Relaxed surfaces of PdSe2 (Pnnm)

Miller indices refer to the conventional cell with roughly a = 4.8 Å, b = 7.6 Å, c = 3.7 Å. A slab's termination, or an adsorbate's site, needn't be the most stable one. Unless it was free, the lattice is the bulk crystal's, which may come from another functional.

A (010) slab (4 Pd and 8 Se atoms), relaxed in r2SCAN:
12
Lattice="3.6383 0 0 0 4.6217 0 0 0 28.4536" pbc="T T F"
Se 1.819 1.445 7.189
Pd 0 0.029 8.06
Se 1.819 3.181 8.838
Se 0 0.855 11.306
Pd 1.819 2.302 12.123
Se 0 3.742 12.957
Se 1.819 1.432 15.497
Pd 0 4.613 16.331
Se 1.819 3.166 17.148
Se 0 0.87 19.616
Pd 1.819 2.34 20.394
Se 0 3.756 21.265
